Relaxed structures from a DFT study of antisite disorder in Ni2Al3 (P-3m1); long-range order parameter 0.00, where 1 is ordered and 0 random

They can include metastable forms, forms that only their symmetry keeps from distorting, and reference structures, such as a clean host or a free molecule. Many lattices were held, and may come from another functional. Learned potentials proposed many of the starting structures, and made any amorphous part.

A periodic cell (120 Al and 80 Ni atoms), relaxed in PBEsol with the lattice free:
200
Lattice="-5.9122 10.6307 5.0413 11.8429 6.9439 0.329 -2.2117 3.1925 -14.6702" pbc="T T T"
Ni 7.608 9.082 -13.862
Ni 0.093 6.504 -13.279
Ni 3.783 6.683 -12.744
Ni 3.837 11.298 -12.74
Al -1.358 8.3 -12.633
Al 1.668 8.318 -12.564
Al 8.116 11.195 -12.546
Ni 0.28 10.264 -12.145
Al 4.341 9.012 -11.918
Al 1.715 5.745 -11.699
Al -3.975 8.412 -11.603
Al 7.159 8.929 -11.389
Al 1.802 12.223 -11.296
Al 6.423 12.89 -11.302
Al -1.964 10.368 -11.058
Al -0.831 6.226 -11.033
Al -1.573 3.666 -10.875
Ni -0.164 13.943 -10.831
Ni 2.365 9.864 -10.683
Al 4.349 11.359 -10.408
Al 2.953 7.429 -10.211
Al -4.463 11.394 -10.238
Al 1.974 15.014 -10.193
Ni -2.124 8.072 -10.145
Al 0.27 8.86 -10.149
Al 5.477 14.913 -10.011
Ni 0.004 11.297 -9.928
Al 7.638 11.167 -9.784
Al 3.724 18.408 -9.775
Ni -3.966 13.633 -9.453
Al 5.492 7.92 -9.444
Al -1.842 12.627 -9.379
Ni -2.096 5.308 -9.254
Ni 1.735 5.675 -9.185
Ni -6.16 12.601 -9.194
Ni -3.741 16.111 -9.219
Al -3.967 6.647 -9.087
Al -4.139 9.249 -9.078
Ni 7.557 8.934 -9.018
Al -0.518 15.592 -9.03
Ni 3.734 16.082 -8.995
Ni 2.564 11.68 -8.91
Ni 5.707 12.661 -8.941
Al -0.098 18.173 -8.751
Al 0.694 13.163 -8.652
Al 3.424 9.386 -8.523
Al -1.621 10.026 -8.405
Al -0.642 7.158 -8.347
Al -0.097 4.564 -8.211
Al 3.485 13.701 -8.194
Ni 1.492 8.073 -8.121
Al 9.42 9.885 -7.98
Al -5.725 14.628 -7.999
Al 5.827 10.317 -7.934
Al 0.951 10.52 -7.744
Al -3.986 12.032 -7.655
Al -2.617 14.6 -7.707
Ni 1.581 15.21 -7.739
Al 3.452 6.728 -7.58
Al 7.43 6.954 -7.641
Ni -2.758 8.055 -7.624
Al 2.342 17.511 -7.588
Al 5.168 17.598 -7.544
Al 5.699 14.795 -7.388
Ni 3.661 19.776 -7.401
Ni 7.763 11.533 -7.337
Al -0.223 2.499 -6.765
Ni -1.935 5.917 -6.721
Ni -0.434 9.088 -6.554
Al 3.55 11.124 -6.56
Ni -6.029 12.639 -6.593
Ni 1.728 12.644 -6.57
Ni 7.592 8.981 -6.478
Al -4.356 9.489 -6.459
Ni 3.741 15.874 -6.481
Al -0.154 16.57 -6.524
Ni 5.526 12.506 -6.413
Al 2.078 4.501 -6.308
Al -0.461 13.757 -6.227
Ni 2.962 8.674 -6.116
Al 5.362 7.956 -5.959
Al 0.812 7.111 -5.882
Al -1.821 11.06 -5.861
Al 7.69 13.434 -5.795
Ni -0.231 4.642 -5.637
Al 9.663 8.007 -5.619
Ni -2.194 15.497 -5.547
Al 9.247 10.746 -5.392
Al 3.649 13.64 -5.396
Ni 1.645 14.882 -5.367
Al -2.313 8.248 -5.325
Al 6.316 10.537 -5.297
Ni -4.183 11.611 -5.311
Al -4.208 14.014 -5.256
Al 1.275 10.206 -5.067
Ni 5.536 17.286 -5.055
Al 3.652 18.66 -5.146
Ni 5.754 14.807 -4.995
Ni 1.588 17.278 -5.038
Al 7.48 6.934 -4.575
Ni -1.895 12.943 -4.372
Ni 5.555 5.642 -4.253
Al 3.509 6.962 -4.297
Al 0.297 2.821 -4.219
Ni 1.569 5.513 -4.234
Al -1.39 6.108 -4.162
Ni -6.244 12.835 -4.186
Ni -0.299 8.567 -4.094
Ni -4.269 9.286 -4.14
Al 3.759 9.768 -4.116
Al 1.16 12.919 -4.12
Al -0.236 15.591 -4.069
Al 3.659 16.062 -4.128
Ni 7.811 9.288 -3.981
Al 5.767 12.674 -3.963
Al 3.619 4.293 -3.831
Ni -3.944 6.913 -3.679
Ni 5.632 8.075 -3.436
Al -0.631 11.018 -3.332
Al -3.283 11.199 -3.208
Ni 1.892 8.332 -3.083
Al 9.764 8.594 -3.032
Al -6.076 10.755 -3.013
Al 8.073 11.453 -2.956
Ni -2.26 15.078 -3.041
Ni -4.107 13.437 -2.935
Ni 1.775 15.246 -2.865
Ni -0.158 4.628 -2.794
Ni 5.782 10.375 -2.846
Al -2.264 8.565 -2.698
Ni 1.744 10.954 -2.627
Al 5.846 14.978 -2.552
Ni 7.895 7.266 -2.192
Al 3.951 11.797 -2.186
Ni -0.186 7 -2.11
Al 1.716 3.392 -2.047
Al 1.983 6.059 -2.006
Ni -0.151 1.919 -1.937
Ni -2.348 5.929 -1.927
Al 5.668 6.176 -1.933
Al 3.903 8.764 -1.775
Ni -0.086 9.339 -1.773
Al -1.884 13.093 -1.827
Ni -4.356 9.572 -1.676
Ni 6.218 12.598 -1.626
Al 1.908 13.299 -1.561
Al -1.696 3.673 -1.375
Ni 7.93 9.566 -1.438
Al -0.436 15.439 -1.43
Al 3.526 16.214 -1.436
Ni -2.042 10.671 -1.144
Ni 4.15 14 -1.053
Al -4.08 7.297 -1.034
Al 0.19 11.567 -0.791
Ni 5.972 8.196 -0.684
Al -4.116 11.855 -0.708
Ni 2.194 1.601 -0.596
Al 1.56 8.198 -0.571
Al 3.616 4.383 -0.495
Al 9.697 8.022 -0.527
Ni 0.349 4.897 -0.408
Ni -1.914 7.999 -0.418
Al 5.451 10.456 -0.351
Ni 1.702 15.262 -0.289
Al 7.874 11.671 -0.173
Al 2.675 10.887 0.118
Al 5.654 15.781 0.089
Al 7.599 6.816 0.298
Al -1.689 5.726 0.411
Ni 2.332 6.054 0.371
Al 0.17 2.728 0.522
Ni 5.559 5.691 0.453
Al -3.566 9.628 0.583
Al -0.572 9.555 0.617
Al 5.627 12.933 0.646
Al 4.029 7.717 0.724
Al 7.864 9.37 0.932
Al -1.799 11.945 0.992
Al 0.208 13.84 1.091
Al 3.401 14.235 1.145
Ni 0.123 7.302 1.207
Ni 3.727 16.754 1.153
Ni 0.7 11.411 1.588
Ni -4.042 11.833 1.756
Al -2.289 7.743 1.932
Al 1.632 9.183 2.1
Ni 3.985 11.824 2.073
Ni 8.069 11.786 2.229
Ni 1.641 15.373 2.257
Al 5.852 17.348 2.277
Al 5.994 10.553 2.397
Ni -1.906 13.284 2.93
Ni -0.62 9.371 3.013
Al 2.084 13.019 2.992
Al -3.103 10.278 3.215
Al 6.11 13.216 3.18
Al 3.54 16.043 3.51
Al -0.329 11.646 3.753
Al 0.145 14.339 4.168
Al -5.65 10.823 4.754

A periodic cell (120 Al and 80 Ni atoms), relaxed in PBEsol with the lattice free:
200
Lattice="3.9832 -7.2196 10.0108 -12.0279 -6.8239 0.3143 6.1056 -9.9525 -9.4397" pbc="T T T"
Ni -1.818 -14.444 -9.125
Al 3.138 -10.999 -8.876
Al -1.751 -12.457 -7.688
Ni 2.078 -12.773 -7.609
Al 4.822 -9.359 -7.574
Ni -4.683 -15.989 -7.533
Ni -2.468 -14.65 -6.841
Al -2.84 -16.971 -6.39
Ni 0.082 -11.747 -6.354
Al 0.246 -14.337 -6.328
Ni 3.953 -11.198 -6.308
Al 1.878 -10.178 -6.23
Al -5.504 -14.179 -6.058
Al -4.069 -11.393 -6.118
Al -1.308 -9.73 -5.979
Ni 4.323 -13.848 -5.806
Al -5.481 -16.936 -5.277
Al 2.172 -12.77 -5.253
Al -2.025 -13.082 -5.145
Ni -6.264 -12.141 -5.005
Ni -1.304 -15.496 -4.927
Al 3.992 -9.274 -4.863
Ni -3.774 -15.229 -4.843
Ni 1.182 -15.803 -4.259
Ni -2.674 -17.326 -4.057
Al 4.553 -11.922 -4.092
Ni -0.02 -6.625 -4.093
Al -5.683 -10 -4.004
Al -0.303 -11.245 -3.948
Ni -6.133 -14.753 -3.759
Al 5.655 -14.433 -3.832
Ni -0.7 -18.934 -3.662
Ni -4.799 -18.642 -3.737
Al -4.317 -13.155 -3.747
Al 1.336 -8.837 -3.736
Ni -1.26 -8.917 -3.639
Ni 3.268 -14.115 -3.49
Al -0.285 -14.089 -3.412
Al -2.993 -10.56 -3.429
Al 1.579 -18.275 -2.901
Al -0.753 -16.678 -2.86
Ni 7.798 -13.987 -2.912
Ni -4.064 -8.513 -2.908
Al 1.973 -6.358 -2.916
Al -4.457 -16.424 -2.786
Ni -2.064 -12.585 -2.822
Al 1.912 -12.276 -2.673
Ni 5.287 -10.077 -2.666
Al -2.308 -6.826 -2.699
Ni -2.583 -14.972 -2.641
Al -6.626 -12.305 -2.606
Al 4.042 -7.982 -2.625
Al 4.148 -16.278 -2.532
Al -2.661 -19.056 -2.273
Al -6.325 -7.819 -2.291
Ni -8.971 -11.271 -2.096
Al 6.32 -12.269 -1.988
Ni 0.685 -10.328 -1.962
Al 1.628 -14.866 -1.86
Al -0.113 -7.614 -1.856
Ni -4.141 -12.356 -1.556
Al 3.197 -10.286 -1.456
Ni -0.037 -12.889 -1.428
Ni -0.346 -18.459 -1.291
Ni 5.685 -14.696 -1.344
Ni -2.377 -21.746 -1.178
Ni 3.454 -18.155 -1.174
Al -5.532 -14.474 -1.17
Ni 2.063 -8.128 -1.21
Al 3.825 -13.293 -1.103
Al -4.461 -9.994 -1.077
Ni -2.163 -8.714 -1.093
Ni -0.695 -15.388 -0.927
Al -1.576 -11.021 -0.909
Al -7.463 -10.196 -0.714
Al -4.082 -7.279 -0.713
Ni -6.217 -6.051 -0.662
Al -0.368 -2.573 -0.713
Ni -9.799 -8.937 -0.637
Al -1.15 -5.282 -0.587
Ni 5.714 -17.092 -0.513
Al -2.237 -13.513 -0.497
Al 1.572 -4.374 -0.537
Al 1.669 -19.687 -0.374
Al 1.188 -16.958 -0.358
Al 7.838 -13.876 -0.429
Al -3.359 -15.873 -0.333
Al -8.326 -12.938 -0.315
Ni 4.394 -8.48 -0.318
Al 5.884 -10.273 -0.213
Ni -2.587 -3.471 -0.209
Al 3.707 -15.943 -0.015
Al 1.388 -11.706 -0.014
Al -1.597 -19.84 0.109
Al 0.17 -9.223 0.093
Ni 5.82 -12.662 0.247
Al -5.542 -12.094 0.24
Ni 7.836 -16.11 0.275
Al -8.811 -6.76 0.316
Al -5.547 -4.087 0.438
Al -6.249 -8.092 0.494
Al -1.468 -17.242 0.597
Al 1.107 -6.81 0.608
Al 0.445 -14.109 0.678
Ni -3.312 -11.48 0.722
Ni 2.483 -9.571 0.856
Al -3.943 -18.368 1.048
Ni -4.063 -13.941 1.045
Ni -3.837 -8.963 1.021
Al -1.882 -7.453 0.96
Al 4.461 -18.496 1.137
Al 5.97 -14.936 1.233
Al 3.71 -11.816 1.201
Ni 0.288 -18.587 1.29
Ni -2.387 -21.567 1.509
Ni -1.7 -14.936 1.514
Ni -1.573 -9.914 1.464
Ni 3.368 -7.141 1.538
Ni 2.44 -17.389 1.563
Al -6.33 -14.1 1.614
Ni -7.412 -11.674 1.635
Al -8.428 -9.414 1.624
Al -10.907 -8.391 1.55
Al -1.317 -2.849 1.639
Al -2.954 -4.981 1.656
Ni -6.812 -6.223 1.841
Al -0.061 -20.87 1.866
Al -1.276 -12.259 1.951
Al -5.648 -10.1 1.978
Al 2.775 -14.748 2.081
Al 2.318 -4.905 2.106
Ni 1.686 -12.743 2.195
Al 4.414 -9.351 2.24
Al 0.441 -16.383 2.317
Ni 4.439 -16.332 2.321
Al 0.813 -10.45 2.313
Ni -0.055 -8.138 2.316
Ni -1.92 -19.144 2.43
Al -4.631 -16.125 2.36
Al -4.473 -7.058 2.351
Al 5.958 -12.224 2.579
Al -0.341 -5.616 2.678
Ni -5.211 -12.43 2.981
Al -3.326 -10.717 3.008
Ni -2.417 -8.269 3.181
Al -3.88 -20.554 3.271
Al 2.126 -8.026 3.274
Ni -3.941 -18.164 3.417
Al -2.021 -16.666 3.353
Al -3.197 -13.984 3.366
Al -0.438 -14.206 3.524
Al 0.486 -3.025 3.458
Al -7.647 -12.876 3.81
Al 5.086 -14.621 3.921
Al -6.525 -7.63 3.89
Al 3.622 -12.088 3.998
Ni 5.874 -10.232 3.97
Ni 0.494 -12.002 4.062
Al -1.137 -10.033 4.162
Ni -4.522 -8.831 4.17
Al -2.716 -6.072 4.296
Ni -1.81 -12.362 4.446
Al -6.132 -10.699 4.448
Al -8.906 -9.528 4.425
Al -5.692 -14.671 4.46
Al -0.256 -7.432 4.595
Ni 0.336 -16.252 4.714
Al 1.947 -14.279 4.654
Al 1.861 -5.598 4.707
Ni -3.871 -16.16 4.839
Al 1.508 -10.117 4.853
Al 4.009 -9.231 4.995
Ni -1.898 -14.91 5.34
Al -3.923 -11.999 5.307
Al -4.552 -18.581 5.59
Ni -2.302 -8.292 5.612
Ni -6.093 -12.753 5.734
Ni -8.132 -11.32 5.726
Ni 1.929 -7.992 5.731
Ni -0.059 -13.512 5.904
Ni 2.18 -12.148 5.913
Ni -0.257 -11.02 6.22
Ni -4.123 -14.239 6.302
Al -8.221 -13.537 6.601
Al -5.424 -16.392 6.791
Ni -2.168 -12.71 6.804
Al 4.414 -11.411 6.753
Al -0.211 -8.583 6.904
Al -2.357 -10.319 7.166
Al -6.385 -10.835 7.281
Ni 4.196 -8.885 7.288
Al 1.282 -6.229 7.322
Al 1.832 -10.375 7.441
Al -5.994 -14.138 7.847
Al -4.117 -12.341 8.025
Al -0.227 -12.136 8.259
Ni 1.933 -8.25 8.368
Ni -0.5 -9.735 8.875
Ni -6.243 -12.196 9.306
Al -8.062 -13.816 9.652

A periodic cell (120 Al and 80 Ni atoms), relaxed in PBEsol with the lattice free:
200
Lattice="4.1136 -7.0468 9.7287 10.0472 -3.5701 -9.6646 9.9178 10.3209 4.8377" pbc="T T T"
Ni 9.499 -3.621 -8.182
Al 11.585 -2.404 -7.886
Ni 12.338 -0.449 -6.507
Ni 9.965 -1.541 -6.284
Ni 10.104 -3.9 -5.805
Ni 12.192 -2.777 -5.509
Al 7.925 -2.678 -5.396
Al 12.689 1.431 -5.075
Al 14.154 -3.702 -4.552
Al 11.834 -4.896 -4.381
Ni 13.862 -1.226 -4.258
Al 11.461 -0.918 -4.286
Al 17.893 4.906 -4.147
Ni 9.061 -1.039 -3.793
Al 6.59 -0.652 -3.848
Al 16.41 2.049 -3.652
Ni 13.547 3.132 -3.448
Al 10.009 -3.266 -3.342
Ni 15.88 -2.72 -3.094
Al 9.969 1.141 -3.128
Ni 10.323 -5.867 -2.906
Ni 12.407 -2.935 -2.949
Al 14.022 0.834 -2.896
Ni 16.093 -0.234 -2.832
Ni 15.852 4.358 -2.799
Al 20.117 4.525 -2.474
Ni 5.632 -2.096 -2.208
Al 13.562 -8.454 -2.013
Al 14.477 -4.314 -1.996
Al 7.792 2.437 -1.995
Al 12.066 4.688 -2.003
Ni 17.906 5.536 -1.859
Al 14.078 -1.59 -1.804
Ni 8.577 -4.638 -1.682
Al 8.044 -2.222 -1.75
Al 17.614 -1.661 -1.683
Al 10.599 -1.142 -1.736
Ni 7.808 0.115 -1.744
Al 11.934 2.113 -1.695
Al 11.998 -4.945 -1.461
Al 17.831 3.165 -1.525
Ni 14.003 6.045 -1.498
Ni 9.911 3.624 -1.32
Ni 5.208 0.063 -1.217
Al 14.37 3.266 -1.237
Ni 11.577 -7.556 -1.147
Ni 14.114 -6.358 -0.878
Ni 17.67 0.889 -0.795
Ni 12.215 -2.521 -0.558
Al 3.916 -2.013 -0.574
Al 2.925 0.465 -0.572
Ni 5.859 2.169 -0.559
Al 6.49 -3.94 -0.507
Ni 15.821 -2.884 -0.511
Al 19.835 0.066 -0.376
Al 9.643 1.212 -0.442
Al 15.99 5.181 -0.373
Ni 10.134 -5.841 -0.193
Al 10.067 -3.334 -0.182
Al 15.913 -0.462 -0.164
Al 13.534 0.874 -0.048
Al 20.502 3.066 0.028
Ni 6.322 -1.557 0.069
Ni 9.069 -1.06 0.301
Al 10.252 5.446 0.313
Al 14.83 7.59 0.274
Ni 13.79 -8.541 0.409
Ni 13.631 -4.194 0.407
Al 18.54 5.114 0.429
Al 15.754 -5.128 0.549
Al 15.953 2.17 0.587
Ni 8.142 2.843 0.581
Al 13.153 4.887 0.555
Ni 18.009 -1.604 0.708
Ni 13.941 -1.41 0.699
Ni 1.77 -1.315 0.742
Al 12.423 -6.471 0.824
Al 11.466 -0.667 0.806
Ni 3.734 2.326 0.837
Al 7.065 0.52 0.895
Ni 18.215 2.817 0.895
Al 10.089 -7.915 0.959
Ni 8.539 -4.585 1.032
Ni 4.459 -0.23 1.113
Al 10.411 3.167 1.5
Ni 16.788 6.548 1.469
Ni 6.209 -5.027 1.617
Al 5.927 3.249 1.561
Al 4.836 -2.872 1.717
Al 7.575 -2.585 1.652
Al 18.006 0.612 1.657
Ni 14.616 -6.738 1.81
Al 15.793 -2.61 1.821
Al 11.998 6.919 1.793
Ni 9.798 0.844 1.886
Ni 11.985 -8.927 2.035
Al 19.361 -3.288 2.023
Al 20.966 1.128 2.007
Al 8.01 5.051 2.038
Al 17.899 -5.926 2.101
Al 12.587 -2.818 2.093
Al 10.621 -4.896 2.239
Al 16.658 4.279 2.206
Al 14.752 0.175 2.296
Al 8.305 -6.278 2.632
Al 10.026 -1.939 2.638
Al 12.067 1.35 2.641
Al 14.5 6.033 2.588
Ni 12.985 -5.068 2.662
Al 2.906 -1.073 2.791
Al 9.531 7.707 2.813
Al 8.056 2.293 2.941
Ni 5.667 -1.103 3.012
Al 4.174 1.462 2.953
Ni 16.532 2.026 3.012
Ni 10.351 5.273 2.956
Ni 11.679 8.88 3.037
Al 21.137 -1.548 3.12
Al 19.136 2.812 3.084
Ni 5.812 5.318 3.102
Al 17.964 -1.453 3.178
Ni 9.962 -8.351 3.365
Al 12.643 4.243 3.388
Ni 8.595 -3.877 3.531
Al 12.141 -7.09 3.582
Ni 14.367 -1.835 3.617
Al 6.197 -3.695 3.864
Al 14.288 2.165 3.899
Ni 7.546 6.798 3.898
Al 7.848 -1.511 3.976
Ni 15.23 4.241 4.108
Ni 14.418 -6.181 4.279
Ni 9.878 -6.067 4.286
Al 12.153 -1.187 4.258
Al 9.784 0.565 4.26
Al 6.432 0.716 4.267
Al 5.661 3.35 4.422
Al 9.931 3.338 4.446
Ni 7.805 4.375 4.385
Al 11.698 6.865 4.385
Al 18.093 0.893 4.521
Al 19.282 -3.349 4.565
Al 3.707 -3.058 4.555
Al 21.739 0.517 4.65
Al 13.471 -3.862 4.68
Al 16.13 -3.014 4.655
Al 15.673 -0.162 4.813
Al 17.484 3.867 4.836
Al 10.509 -3.888 5.004
Ni 13.804 5.87 5.094
Al 7.676 -5.512 5.345
Ni 9.934 -1.557 5.33
Al 12.056 2.047 5.319
Al 9.356 6.037 5.276
Ni 11.507 4.724 5.415
Ni 12.058 -5.65 5.5
Ni 5.944 -1.619 5.459
Ni 8.026 2.042 5.473
Ni 16.058 2.062 5.534
Al 18.022 -1.451 5.908
Ni 13.863 3.473 6.048
Al 8.031 -2.958 6.144
Ni 12.069 -2.629 6.356
Al 14.115 -1.643 6.354
Al 7.948 -0.293 6.369
Ni 9.831 -5.585 6.7
Al 8.482 4.03 6.712
Al 7.913 -7.69 6.779
Al 5.525 -3.538 6.774
Al 11.781 -0.287 6.804
Al 14.207 1.178 6.801
Al 9.945 1.555 6.825
Al 20.167 -0.199 7.016
Al 12.182 6.482 7.018
Ni 5.745 -5.983 7.139
Al 17.768 1.265 7.108
Ni 9.985 -3.266 7.35
Al 11.832 3.654 7.468
Ni 10.051 5.551 7.63
Al 15.755 3.28 7.713
Ni 7.806 -4.738 7.78
Ni 14.109 5.362 7.806
Ni 6.614 -1.704 7.918
Ni 9.721 -0.917 7.871
Ni 13.711 2.875 8.677
Al 11.758 -2.18 8.859
Al 16.141 0.246 8.897
Al 8.461 -2.881 9.097
Al 13.248 0.584 9.199
Ni 17.615 2.48 9.212
Al 5.908 -4.146 9.335
Al 10.291 0.914 9.333
Al 7.927 -0.331 9.477
Ni 12.032 4.879 9.459
Al 14.367 4.728 10.047
Ni 9.993 -1.473 10.335
Al 15.421 2.378 10.433
Al 12.242 2.661 10.473
Ni 11.738 0.358 11.106
Al 14.248 3.195 13.814
